Relaxed structures: Tl(0001) on TiO2(110) (brookite structure)

The metal film is strained to fit the substrate, and the learned potential PET-MAD placed it. DFT then relaxed the substrate's upper half and the film's two nearest planes, with the rest of the film rigid.

The strained film alone (24 Tl atoms), relaxed in r2SCAN+rVV10:
24
Lattice="0 5.4434 0 -10.5028 0 0 0 0 30.2019" pbc="T T F"
Tl -6.813 3.082 15.572
Tl -1.56 0.361 15.725
Tl -8.561 0.356 15.774
Tl -5.069 0.362 15.788
Tl -10.318 3.083 15.781
Tl -3.311 3.081 15.846
Tl -8.661 2.533 18.593
Tl -5.231 2.537 18.603
Tl -6.941 5.239 18.628
Tl -10.438 5.255 18.636
Tl -1.677 2.525 18.674
Tl -3.438 5.259 18.664
Tl -8.813 0.38 21.493
Tl -5.312 0.38 21.493
Tl -1.811 0.38 21.493
Tl -7.062 3.102 21.493
Tl -3.561 3.102 21.493
Tl -0.06 3.102 21.493
Tl -8.813 2.194 24.251
Tl -5.312 2.194 24.251
Tl -1.811 2.194 24.251
Tl -7.062 4.916 24.251
Tl -3.561 4.916 24.251
Tl -0.06 4.916 24.251

The substrate's slab alone (32 O and 16 Ti atoms), relaxed in r2SCAN+rVV10:
48
Lattice="0 5.4434 0 -10.5028 0 0 0 0 30.2019" pbc="T T F"
O -6.05 1.974 5.5
O -0.985 3.722 5.784
O -8.752 4.314 5.97
O -8.629 1.864 6.11
O -3.241 5.202 6.058
Ti -4.798 0.796 6.253
Ti -7.122 3.183 6.277
O -0.433 0.993 6.458
O -3.63 2.246 6.528
O -6.075 4.71 6.454
Ti -10.172 2.935 6.616
Ti -1.69 5.083 6.922
Ti -9.16 0.308 7.065
O -10.273 4.433 7.96
O -5.045 0.899 8.089
O -7.306 3.223 8.161
Ti -3.477 2.324 8.275
O -7.833 0.509 8.415
O -1.94 3.429 8.383
O -9.879 2.006 8.496
O -2.271 0.665 8.569
Ti -6.151 4.905 8.569
O -4.761 3.627 8.73
Ti -8.133 2.206 9.537
Ti -0.387 3.237 9.452
O -3.758 1.819 10.261
Ti -2.367 0.541 10.422
O -6.245 4.783 10.422
O -9.143 3.439 10.493
O -6.58 2.021 10.607
O -0.686 4.938 10.575
Ti -5.041 3.123 10.715
O -1.213 2.224 10.83
O -3.473 4.547 10.902
O -8.748 1.013 11.029
Ti -9.863 5.139 11.924
Ti -6.827 0.365 12.069
Ti -8.847 2.514 12.373
O -2.442 0.736 12.536
O -4.887 3.2 12.464
O -8.085 4.453 12.53
Ti -1.395 2.263 12.715
Ti -3.719 4.649 12.739
O -5.277 0.244 12.934
O -10.391 3.583 12.879
O -10.268 1.133 13.019
O -7.532 1.724 13.206
O -2.467 3.471 13.494

The strained film alone (24 Tl atoms), relaxed in r2SCAN+rVV10:
24
Lattice="0 5.4434 0 -10.5028 0 0 0 0 30.2019" pbc="T T F"
Tl -8.852 0.296 15.173
Tl -5.351 0.296 15.173
Tl -1.85 0.296 15.173
Tl -7.101 3.018 15.173
Tl -3.6 3.018 15.173
Tl -0.099 3.018 15.173
Tl -8.848 2.408 18.081
Tl -5.347 2.408 18.081
Tl -1.846 2.408 18.081
Tl -7.097 5.129 18.081
Tl -3.596 5.129 18.081
Tl -0.095 5.129 18.081
Tl -8.847 0.343 20.973
Tl -5.346 0.343 20.973
Tl -1.845 0.343 20.973
Tl -7.096 3.065 20.973
Tl -3.595 3.065 20.973
Tl -0.094 3.065 20.973
Tl -8.847 2.157 23.731
Tl -5.346 2.157 23.731
Tl -1.845 2.157 23.731
Tl -7.096 4.879 23.731
Tl -3.595 4.879 23.731
Tl -0.094 4.879 23.731
